Relaxed structures from a DFT study of gaseous ZrOI2; name: diiodooxozirconium

They can include metastable forms and fragments. An ion may have rearranged or come apart. Learned potentials proposed many of the starting structures.

The neutral form of ZrOI2 (2 I, 1 O and 1 Zr atoms, singlet), relaxed in ωB97X-D3(BJ):
4
pbc="F F F"
Zr -0.015 0.232 -0.039
O 0.397 1.038 -1.495
I 2.08 -0.35 1.568
I -2.462 -0.92 -0.034

The cation of ZrOI2 (2 I, 1 O and 1 Zr atoms, charge +1, doublet), relaxed in ωB97X-D3(BJ):
4
pbc="F F F"
Zr -0.168 0.995 0.096
O 0.383 1.281 -1.475
I 1.383 -0.94 1.245
I -1.598 -1.335 0.134

The anion of ZrOI2 (2 I, 1 O and 1 Zr atoms, charge -1, doublet), relaxed in ωB97X-D3(BJ):
4
pbc="F F F"
Zr 0.024 0.118 -0.107
O 0.278 1.404 -1.273
I 2.205 -0.444 1.554
I -2.507 -1.078 -0.175
